Relaxed structures: R-3 MgPdF6(01-12) on I-42d CuInSe2(101)

3 cells of MgPdF6(01-12) on 2 of CuInSe2(101), with [2-201] along [11-1]; the film is strained by −0.4% and −2.5% in the plane and +0.1% along its normal. The learned potential PET-MAD placed the film on the substrate, for up to three pairs of terminations. DFT then relaxed up to 6 Å on each side of the interface, with the rest of the substrate held and the rest of the film rigid, and the same atoms of each slab alone.

The interface (20 Cu, 108 F, 20 In, 18 Mg, 18 Pd and 40 Se atoms), relaxed in r2SCAN+rVV10:
224
Lattice="-2.893 6.4874 0 -8.6791 -6.4874 0 0 0 61.44" pbc="T T F"
Se -7.294 -0.687 6.905
Se -1.508 -0.687 6.905
Se -9.864 -3.128 8.073
Se -6.971 3.359 8.073
In -8.242 1.174 8.281
In -2.456 1.174 8.281
In -5.763 -1.331 8.847
In -2.87 5.156 8.847
Se -10.252 0.78 9.808
Se -4.465 0.78 9.808
Cu -8.823 -3.772 10.13
Cu -5.93 2.715 10.13
Se -7.387 -1.92 10.842
Se -4.494 4.567 10.842
Cu -8.661 0.029 11.472
Cu -2.875 0.029 11.472
Se -7.245 1.921 11.999
Se -1.458 1.921 11.999
In -5.786 -2.544 12.794
In -2.893 3.944 12.794
Se -9.951 -0.599 13.441
Se -4.165 -0.599 13.441
In -8.679 -5.142 14.088
In -5.786 1.345 14.088
Se -7.233 -3.12 14.892
Se -4.34 3.367 14.892
Cu -8.679 -1.253 15.383
Cu -2.893 -1.253 15.383
Se -7.407 0.691 16.03
Se -1.621 0.691 16.03
Cu -5.786 -3.852 16.678
Cu -2.893 2.635 16.678
Se -10.126 -1.986 17.169
Se -4.34 -1.986 17.169
In -8.679 -6.451 17.973
In -5.786 0.037 17.973
Se -7.058 -4.506 18.62
Se -4.165 1.981 18.62
In -8.679 -2.562 19.267
In -5.786 3.925 19.267
Se -7.233 -0.54 20.071
Se -1.446 -0.54 20.071
Cu -8.679 1.327 20.562
Cu -2.893 1.327 20.562
Se -4.514 -3.216 21.209
Se -1.621 3.271 21.209
Cu -5.786 -1.272 21.857
Cu -2.893 5.216 21.857
Se -10.126 0.595 22.348
Se -4.34 0.595 22.348
In -8.679 -3.87 23.151
In -5.786 2.617 23.151
Se -7.058 -1.926 23.799
Se -4.165 4.561 23.799
In -8.679 0.018 24.446
In -2.893 0.018 24.446
Se -7.233 2.041 25.25
Se -1.446 2.041 25.25
Cu -5.786 -2.58 25.741
Cu -2.893 3.907 25.741
Se -10.3 -0.636 26.388
Se -4.514 -0.636 26.388
Cu -8.683 -5.182 27.034
Cu -5.794 1.299 27.033
Se -7.228 -3.332 27.52
Se -4.345 3.153 27.497
In -2.942 -1.37 28.349
In -8.642 -1.29 28.316
Se -1.305 0.578 28.916
Se -7.051 0.68 28.981
In -2.912 2.539 29.611
In -5.906 -3.969 29.717
Se -10.225 -1.819 30.315
Se -4.481 -1.837 30.42
Cu -5.363 0.435 30.6
Cu -0.2 -0.059 30.958
Cu -5.743 3.363 31.423
Cu -8.654 -3.012 31.54
Se -7.33 -4.848 31.617
Se -4.017 1.894 31.778
F -1.474 0.101 32.39
F -6.768 2.562 32.89
F -8.34 -1.73 33
F -3.351 -1.428 33.913
F -3.458 4.577 33.869
F -5.508 0.318 34.014
F -9.983 -3.48 34.073
F -8.157 0.768 34.175
F -7.216 -3.832 34.306
Pd -1.734 -0.44 34.387
Pd -6.605 1.786 34.684
F -8.869 -5.848 34.806
Pd -8.453 -2.456 34.801
Mg -5.014 -1.341 34.944
F -2.938 1.006 34.886
Mg -3.095 2.93 34.852
Mg -9.894 0.812 34.97
F -5.019 2.801 35.102
F -4.813 -3.249 35.306
F -9.73 -1.098 35.274
F -6.901 -1.441 35.391
F -1.718 -1.04 36.38
F -6.512 1.037 36.521
F -8.554 -3.277 36.568
F -2.603 3.49 36.628
F -4.455 -0.776 36.672
F -9.324 1.395 36.683
F -10.95 -0.427 37.749
F -6.121 -2.61 37.792
F -8.266 -0.817 37.812
F -1.52 1.34 37.791
F -4.192 1.714 37.767
F -6.319 3.514 37.817
Mg -1.279 -0.554 38.248
Mg -6.074 1.636 38.342
Mg -8 -2.682 38.369
Pd -4.618 -1.598 38.393
Pd -9.447 0.564 38.395
Pd -2.696 2.721 38.383
F -7.747 -4.546 38.927
F -5.819 -0.221 38.927
F -3.89 4.104 38.927
F -9.87 -2.751 38.96
F -3.119 -0.588 38.96
F -7.941 1.574 38.96
F -4.731 -2.37 40.131
F -9.552 -0.208 40.131
F -2.802 1.954 40.131
F -7.492 -2.093 40.202
F -0.742 0.069 40.202
F -5.564 2.232 40.202
F -6.399 -4.242 41.407
F -9.102 -3.873 41.37
F -2.352 -1.711 41.37
F -4.471 0.083 41.407
F -7.173 0.451 41.37
F -2.542 4.407 41.407
Pd -7.602 -2.86 41.954
Mg -4.228 -1.781 41.953
Mg -9.05 0.381 41.953
Pd -5.673 1.464 41.954
Mg -2.3 2.544 41.953
Pd -3.745 5.789 41.954
F -6.103 -1.845 42.536
F -8.803 -1.478 42.503
F -10.925 0.318 42.536
F -2.052 0.684 42.503
F -4.175 2.48 42.536
F -6.874 2.847 42.503
F -7.715 -3.627 43.707
F -5.786 0.698 43.707
F -3.857 5.023 43.707
F -3.726 -1.187 43.778
F -8.548 0.975 43.778
F -1.797 3.137 43.778
F -5.336 -2.968 44.946
F -10.157 -0.805 44.946
F -3.407 1.357 44.946
F -7.455 -1.174 44.983
F -0.705 0.988 44.983
F -5.526 3.151 44.983
Mg -7.212 -3.038 45.529
Pd -3.836 -1.955 45.53
Pd -8.658 0.208 45.53
Mg -5.284 1.287 45.529
Pd -1.907 2.37 45.53
Mg -3.355 5.612 45.529
F -6.965 -4.897 46.08
F -9.088 -3.101 46.112
F -2.337 -0.939 46.112
F -5.036 -0.572 46.08
F -7.159 1.224 46.112
F -3.108 3.753 46.08
F -3.948 -2.721 47.283
F -8.77 -0.559 47.283
F -2.02 1.604 47.283
F -6.71 -2.444 47.354
F -4.781 1.881 47.354
F -2.853 6.206 47.354
F -8.32 -4.224 48.523
F -6.391 0.101 48.523
F -4.462 4.426 48.523
F -10.439 -2.431 48.559
F -3.689 -0.268 48.559
F -8.51 1.894 48.559
Pd -6.815 -3.214 49.097
Pd -4.886 1.111 49.097
Pd -2.958 5.436 49.097
Mg -3.432 -2.124 49.154
Mg -8.253 0.038 49.154
Mg -1.503 2.2 49.154
F -5.314 -2.208 49.721
F -8.002 -1.836 49.688
F -10.136 -0.045 49.721
F -1.251 0.327 49.688
F -3.386 2.117 49.721
F -6.073 2.489 49.688
F -6.944 -4.034 50.822
F -5.015 0.29 50.822
F -3.086 4.615 50.822
F -9.694 -3.719 51.007
F -2.944 -1.557 51.007
F -7.765 0.606 51.007
F -8.588 -5.882 52.272
F -4.565 -3.31 52.271
F -6.66 -1.557 52.272
F -9.387 -1.147 52.271
F -2.636 1.015 52.271
F -4.731 2.768 52.272
Mg -6.473 -3.471 52.593
Mg -4.544 0.854 52.593
Mg -2.615 5.179 52.593
Pd -7.847 -0.151 52.819
Pd -1.097 2.011 52.819
Pd -5.918 4.174 52.819
F -8.236 -3.484 53.387
F -4.193 -0.895 53.384
F -6.307 0.841 53.387
F -9.015 1.267 53.384
F -2.265 3.43 53.384
F -4.378 5.166 53.387
F -7.948 -0.883 54.527
F -1.198 1.279 54.527
F -6.019 3.442 54.527

The strained slab of R-3 MgPdF6(01-12) alone (108 F, 18 Mg and 18 Pd atoms), relaxed in r2SCAN+rVV10:
144
Lattice="-2.893 6.4874 0 -8.6791 -6.4874 0 0 0 35.84" pbc="T T F"
F -8.303 -1.752 7.155
F -1.553 0.41 7.155
F -6.374 2.572 7.155
F -7.225 -3.911 8.287
F -9.926 -3.487 8.305
F -3.176 -1.325 8.305
F -5.297 0.414 8.287
F -7.998 0.837 8.305
F -3.368 4.739 8.287
Pd -8.388 -2.494 8.86
Pd -1.637 -0.331 8.859
Pd -6.459 1.832 8.86
Mg -4.953 -1.342 9.064
Mg -9.775 0.82 9.064
Mg -3.024 2.982 9.064
F -8.78 -5.815 9.397
F -4.751 -3.249 9.402
F -6.851 -1.491 9.397
F -9.573 -1.086 9.402
F -2.823 1.076 9.402
F -4.922 2.834 9.397
F -8.457 -3.251 10.669
F -1.706 -1.088 10.669
F -6.528 1.074 10.669
F -4.472 -0.784 10.84
F -9.293 1.378 10.84
F -2.543 3.541 10.84
F -6.095 -2.601 11.956
F -8.231 -0.808 11.989
F -10.916 -0.439 11.956
F -1.481 1.354 11.989
F -4.166 1.724 11.956
F -6.303 3.517 11.989
Mg -7.981 -2.687 12.505
Mg -1.231 -0.525 12.505
Mg -6.053 1.638 12.505
Pd -4.596 -1.593 12.566
Pd -9.418 0.569 12.566
Pd -2.667 2.732 12.566
F -7.721 -4.539 13.105
F -9.844 -2.743 13.138
F -3.093 -0.581 13.138
F -5.792 -0.214 13.105
F -7.915 1.581 13.138
F -3.864 4.11 13.105
F -4.704 -2.364 14.309
F -9.526 -0.201 14.309
F -2.776 1.961 14.309
F -7.466 -2.086 14.379
F -0.716 0.076 14.379
F -5.537 2.239 14.379
F -9.076 -3.866 15.548
F -2.325 -1.704 15.548
F -7.147 0.458 15.548
F -6.373 -4.235 15.584
F -4.445 0.09 15.584
F -2.516 4.415 15.584
Pd -7.576 -2.853 16.132
Mg -4.202 -1.774 16.131
Mg -9.024 0.388 16.131
Pd -5.647 1.472 16.132
Mg -2.273 2.551 16.131
Pd -3.719 5.796 16.132
F -6.077 -1.838 16.714
F -8.777 -1.471 16.681
F -10.899 0.325 16.714
F -2.026 0.691 16.681
F -4.149 2.487 16.714
F -6.848 2.854 16.681
F -7.688 -3.62 17.885
F -5.76 0.705 17.885
F -3.831 5.03 17.885
F -3.7 -1.18 17.956
F -8.521 0.982 17.956
F -1.771 3.144 17.956
F -5.309 -2.961 19.124
F -10.131 -0.798 19.124
F -3.381 1.364 19.124
F -7.429 -1.167 19.16
F -0.678 0.995 19.16
F -5.5 3.158 19.16
Mg -7.186 -3.031 19.707
Pd -3.81 -1.948 19.708
Pd -8.631 0.215 19.708
Mg -5.257 1.294 19.707
Pd -1.881 2.377 19.708
Mg -3.329 5.619 19.707
F -6.939 -4.89 20.257
F -9.061 -3.094 20.29
F -2.311 -0.932 20.29
F -5.01 -0.565 20.257
F -7.133 1.231 20.29
F -3.082 3.76 20.257
F -3.922 -2.714 21.461
F -6.684 -2.437 21.532
F -8.744 -0.552 21.461
F -1.993 1.611 21.461
F -4.755 1.888 21.532
F -2.826 6.213 21.532
F -8.294 -4.217 22.7
F -10.413 -2.424 22.737
F -3.662 -0.261 22.737
F -6.365 0.108 22.7
F -8.484 1.901 22.737
F -4.436 4.433 22.7
Pd -6.789 -3.207 23.275
Mg -3.406 -2.117 23.331
Mg -8.227 0.045 23.331
Pd -4.86 1.118 23.275
Mg -1.477 2.207 23.331
Pd -2.932 5.443 23.275
F -5.288 -2.201 23.898
F -7.976 -1.829 23.865
F -10.11 -0.038 23.898
F -1.225 0.334 23.865
F -3.36 2.124 23.898
F -6.047 2.496 23.865
F -6.917 -4.027 24.999
F -4.989 0.297 24.999
F -3.06 4.622 24.999
F -9.668 -3.712 25.184
F -2.917 -1.55 25.184
F -7.739 0.613 25.184
F -8.562 -5.875 26.449
F -4.539 -3.303 26.449
F -6.633 -1.55 26.449
F -9.361 -1.14 26.449
F -2.61 1.022 26.449
F -4.705 2.775 26.449
Mg -6.447 -3.464 26.77
Mg -4.518 0.861 26.77
Mg -2.589 5.186 26.77
Pd -7.821 -0.144 26.997
Pd -1.071 2.018 26.997
Pd -5.892 4.181 26.997
F -8.21 -3.477 27.565
F -4.167 -0.888 27.562
F -6.281 0.848 27.565
F -8.989 1.274 27.562
F -2.239 3.437 27.562
F -4.352 5.173 27.565
F -7.922 -0.876 28.704
F -1.171 1.286 28.704
F -5.993 3.449 28.704

The interface (20 Cu, 108 F, 20 In, 18 Mg, 18 Pd and 40 Se atoms), relaxed in r2SCAN+rVV10:
224
Lattice="-2.893 6.4874 0 -8.6791 -6.4874 0 0 0 61.44" pbc="T T F"
Se -7.071 -4.429 6.885
Se -4.178 2.059 6.885
Cu -8.678 -5.808 7.659
Cu -5.785 0.68 7.659
Cu -8.384 -3.112 8.254
Cu -5.491 3.376 8.254
Se -7.375 -0.758 8.433
Se -1.589 -0.758 8.433
In -8.797 1.386 9.077
In -3.01 1.387 9.077
Se -10.034 -3.203 9.892
Se -7.141 3.284 9.892
In -5.808 -1.179 10.481
In -2.915 5.309 10.481
Se -10.117 0.802 11.283
Se -4.331 0.802 11.283
Cu -8.679 -3.834 11.775
Cu -5.786 2.654 11.775
Se -7.407 -1.889 12.423
Se -4.514 4.598 12.423
Cu -8.679 0.055 13.07
Cu -2.893 0.055 13.07
Se -7.233 1.921 13.561
Se -1.446 1.921 13.561
In -5.786 -2.544 14.365
In -2.893 3.944 14.365
Se -9.951 -0.599 15.012
Se -4.165 -0.599 15.012
In -8.679 -5.142 15.659
In -5.786 1.345 15.659
Se -7.233 -3.12 16.463
Se -4.34 3.367 16.463
Cu -8.679 -1.253 16.954
Cu -2.893 -1.253 16.954
Se -7.407 0.691 17.602
Se -1.621 0.691 17.602
Cu -5.786 -3.852 18.249
Cu -2.893 2.635 18.249
Se -10.126 -1.986 18.74
Se -4.34 -1.986 18.74
In -8.679 -6.451 19.544
In -5.786 0.037 19.544
Se -7.058 -4.506 20.191
Se -4.165 1.981 20.191
In -8.679 -2.562 20.838
In -5.786 3.925 20.838
Se -7.233 -0.54 21.642
Se -1.446 -0.54 21.642
Cu -8.679 1.327 22.133
Cu -2.893 1.327 22.133
Se -4.514 -3.216 22.78
Se -1.621 3.271 22.78
Cu -5.786 -1.272 23.428
Cu -2.893 5.216 23.428
Se -10.126 0.595 23.919
Se -4.34 0.595 23.919
In -8.679 -3.87 24.723
In -5.786 2.617 24.723
Se -7.058 -1.926 25.37
Se -4.165 4.561 25.37
In -8.679 0.018 26.017
In -2.893 0.018 26.017
Se -7.216 2.028 26.827
Se -1.427 2.037 26.803
Cu -5.752 -2.571 27.31
Cu -2.893 3.883 27.33
Se -10.293 -0.659 27.942
Se -4.503 -0.618 27.913
Cu -8.66 -5.185 28.616
Cu -5.894 1.234 28.735
Se -7.212 -3.325 29.025
Se -4.334 3.067 29.045
In -2.759 -1.311 29.837
In -8.684 -1.32 29.949
Se -1.137 0.549 30.52
Se -7.113 0.622 30.696
In -5.572 -3.693 31.089
In -2.819 2.448 31.144
Se -4.481 -1.49 31.645
Se -9.806 -2.349 31.969
F -4.39 1.578 32.14
F -6.756 -3.627 32.848
F -3.349 5.35 33.069
F -5.901 3.319 33.813
F -3.161 2.808 34.009
F -10.098 0.467 34.125
F -8.002 -1.327 34.15
F -1.236 1 34.188
F -5.29 -1.7 34.262
Pd -4.809 1.79 34.337
F -6.452 0.749 34.478
Pd -6.799 -2.749 34.739
F -3.68 0.267 34.811
Pd -3.001 6.052 34.778
Mg -3.46 -1.633 34.906
Mg -8.288 0.449 34.92
Mg -1.533 2.758 35.004
F -5.559 -4.139 35.275
F -8.331 -3.77 35.271
F -10.48 -1.839 35.322
F -4.499 5.071 35.428
F -4.953 2.322 36.39
F -6.786 -1.897 36.536
F -8.594 -6.183 36.573
F -3.989 -2.186 36.672
F -8.777 -0.066 36.689
F -2.099 2.097 36.696
F -6.965 -4.343 37.833
F -9.116 -2.568 37.789
F -2.364 -0.377 37.817
F -5.045 -0.027 37.819
F -7.184 1.757 37.78
F -3.131 4.294 37.839
Mg -5.283 1.872 38.268
Mg -7.233 -2.477 38.373
Pd -3.862 -1.4 38.411
Mg -0.478 -0.316 38.373
Pd -8.68 0.76 38.412
Pd -1.939 2.918 38.416
F -7.487 -0.619 38.948
F -0.737 1.543 38.948
F -5.558 3.705 38.948
F -5.364 -2.415 38.981
F -10.186 -0.253 38.981
F -3.436 1.91 38.981
F -7.742 -3.072 40.223
F -3.753 -0.633 40.152
F -5.813 1.252 40.223
F -8.575 1.53 40.152
F -1.825 3.692 40.152
F -3.885 5.577 40.223
F -8.061 -5.617 41.391
F -6.132 -1.292 41.391
F -8.835 -0.924 41.428
F -2.084 1.239 41.428
F -4.204 3.033 41.391
F -6.906 3.401 41.428
Pd -7.632 -2.305 41.976
Mg -4.256 -1.222 41.975
Pd -0.882 -0.143 41.976
Mg -9.077 0.94 41.975
Pd -5.703 2.02 41.976
Mg -2.327 3.103 41.975
F -6.432 -3.688 42.525
F -4.503 0.637 42.525
F -2.574 4.962 42.525
F -9.131 -3.321 42.558
F -2.38 -1.159 42.558
F -7.202 1.004 42.558
F -7.52 -1.539 43.728
F -0.769 0.624 43.728
F -5.591 2.786 43.728
F -4.758 -1.816 43.799
F -9.58 0.347 43.799
F -2.829 2.509 43.799
F -7.779 -3.992 45.004
F -9.899 -2.198 44.968
F -3.148 -0.036 44.968
F -5.851 0.333 45.004
F -7.97 2.127 44.968
F -3.922 4.658 45.004
Mg -8.022 -2.128 45.551
Pd -4.648 -1.049 45.552
Mg -1.272 0.034 45.551
Pd -9.47 1.114 45.552
Mg -6.093 2.197 45.551
Pd -2.719 3.276 45.552
F -3.447 -2.431 46.101
F -6.147 -2.064 46.134
F -8.269 -0.269 46.101
F -10.968 0.098 46.134
F -1.519 1.894 46.101
F -4.218 2.26 46.134
F -6.464 -4.607 47.304
F -4.535 -0.282 47.304
F -2.607 4.043 47.304
F -8.524 -2.722 47.375
F -1.774 -0.559 47.375
F -6.595 1.603 47.375
F -8.843 -5.266 48.544
F -6.914 -0.941 48.544
F -4.986 3.383 48.544
F -4.795 -2.735 48.58
F -9.617 -0.573 48.58
F -2.866 1.59 48.58
Pd -8.419 -1.952 49.118
Pd -1.669 0.211 49.118
Pd -6.49 2.373 49.118
Mg -6.981 -5.204 49.175
Mg -5.052 -0.879 49.175
Mg -3.123 3.446 49.175
F -7.232 -3.33 49.709
F -9.92 -2.958 49.742
F -3.169 -0.796 49.742
F -5.304 0.995 49.709
F -7.991 1.367 49.742
F -3.375 5.32 49.709
F -8.291 -1.131 50.843
F -1.54 1.031 50.843
F -6.362 3.194 50.843
F -5.54 -1.447 51.028
F -10.362 0.716 51.028
F -3.612 2.878 51.028
F -5.848 -4.019 52.292
F -8.575 -3.609 52.293
F -10.669 -1.856 52.292
F -3.919 0.306 52.292
F -6.646 0.716 52.293
F -4.717 5.041 52.293
Mg -8.761 -1.695 52.614
Mg -2.011 0.468 52.614
Mg -6.833 2.63 52.614
Pd -7.387 -5.015 52.84
Pd -5.458 -0.69 52.84
Pd -3.53 3.635 52.84
F -4.29 -2.108 53.405
F -6.998 -1.682 53.408
F -9.112 0.054 53.405
F -0.248 0.481 53.408
F -2.362 2.217 53.405
F -5.07 2.643 53.408
F -7.286 -4.282 54.548
F -5.357 0.042 54.548
F -3.429 4.367 54.548
